Relaxed structures: GaSb/InAs0.0625P0.9375 on InAs0.0625P0.9375(110)

Each layer is strained to the substrate's lattice, and an alloy is one quasirandom cell.

A superlattice of the two layers (As2Ga32In32P30Sb32), relaxed in r2SCAN:
128
Lattice="8.341 0 0 0 11.796 0 0 0 34.3455" pbc="T T T"
Ga 0 0.166 1.031
Ga 4.171 0.16 1.015
Ga 4.171 6.048 1.024
Ga 0 6.055 1.015
Sb 2.083 4.513 1.14
Sb 6.258 4.513 1.14
Sb 2.083 10.419 1.142
Sb 6.258 10.419 1.142
Sb 0 1.575 3.27
Sb 4.171 1.573 3.258
Ga 2.086 3.111 3.347
Ga 6.255 3.111 3.347
Sb 0 7.471 3.257
Sb 4.171 7.471 3.26
Ga 2.085 9.009 3.344
Ga 6.256 9.009 3.344
Ga 0 0.161 5.487
Ga 4.171 0.163 5.481
Sb 2.086 4.532 5.544
Sb 6.255 4.532 5.544
Ga 0 6.063 5.481
Ga 4.171 6.063 5.483
Sb 2.086 10.427 5.544
Sb 6.255 10.427 5.544
Sb 0 1.581 7.701
Sb 4.171 1.58 7.701
Sb 0 7.479 7.701
Sb 4.171 7.479 7.701
Ga 2.086 3.114 7.751
Ga 6.255 3.114 7.751
Ga 2.086 9.011 7.751
Ga 6.255 9.011 7.751
Ga 0 0.159 9.905
Ga 4.171 0.161 9.91
Ga 0 6.061 9.911
Ga 4.171 6.062 9.909
Sb 2.086 4.53 9.963
Sb 6.255 4.53 9.963
Sb 2.086 10.425 9.963
Sb 6.255 10.425 9.963
Sb 0 1.584 12.107
Sb 4.171 1.584 12.118
Sb 0 7.481 12.12
Sb 4.171 7.481 12.117
Ga 2.085 3.116 12.184
Ga 6.256 3.116 12.184
Ga 2.085 9.015 12.188
Ga 6.256 9.015 12.188
Ga 0 0.175 14.307
Ga 4.171 0.167 14.318
Ga 0 6.061 14.318
Ga 4.171 6.05 14.307
Sb 2.083 4.52 14.409
Sb 6.258 4.52 14.409
Sb 2.082 10.43 14.408
Sb 6.259 10.43 14.408
Sb 0 1.577 16.514
Sb 4.171 1.574 16.527
Sb 0 7.471 16.524
Sb 4.17 7.469 16.503
Ga 2.089 9.007 16.643
Ga 6.252 9.007 16.643
Ga 2.087 3.116 16.659
Ga 6.254 3.116 16.659
P 2.093 4.328 18.677
P 6.248 4.328 18.677
In 0 5.778 18.748
In 4.171 5.797 18.733
P 2.096 10.191 18.675
P 6.245 10.191 18.675
In 0 11.628 18.689
In 4.17 11.671 18.745
As 0 1.341 20.813
P 4.171 1.34 20.824
In 2.127 2.846 20.762
In 6.214 2.846 20.762
P 0 7.242 20.826
P 4.171 7.243 20.824
In 2.085 8.706 20.765
In 6.256 8.706 20.765
P 2.091 4.297 22.866
P 6.25 4.297 22.866
In 0 5.762 22.903
In 4.171 5.771 22.908
P 2.093 10.174 22.864
P 6.248 10.174 22.864
In 0 11.625 22.941
In 4.171 11.659 22.906
In 2.087 2.814 24.947
In 6.254 2.814 24.947
In 2.09 8.702 24.947
In 6.251 8.702 24.947
P 0 1.341 24.985
P 4.171 1.339 24.983
P 0 7.237 24.982
P 4.171 7.238 24.983
P 2.091 4.299 27.027
P 6.25 4.299 27.027
P 2.093 10.174 27.03
P 6.248 10.174 27.03
In 0 11.628 27.038
In 0 5.763 27.07
In 4.171 5.773 27.066
In 4.171 11.66 27.068
In 2.126 2.846 29.114
In 6.215 2.846 29.114
In 2.085 8.706 29.114
In 6.256 8.706 29.114
As 0 1.333 29.177
P 4.171 1.333 29.16
P 0 7.234 29.158
P 4.171 7.235 29.162
P 2.093 4.305 31.201
P 6.248 4.305 31.201
In 0 5.757 31.25
P 2.095 10.171 31.202
P 6.246 10.171 31.202
In 4.171 5.773 31.265
In 0 11.609 31.313
In 4.171 11.652 31.253
P 4.171 1.354 33.33
In 2.087 2.817 33.263
In 6.254 2.817 33.263
P 0 7.252 33.333
In 2.088 8.71 33.277
In 6.253 8.71 33.277
P 0 1.357 33.35
P 4.17 7.253 33.35
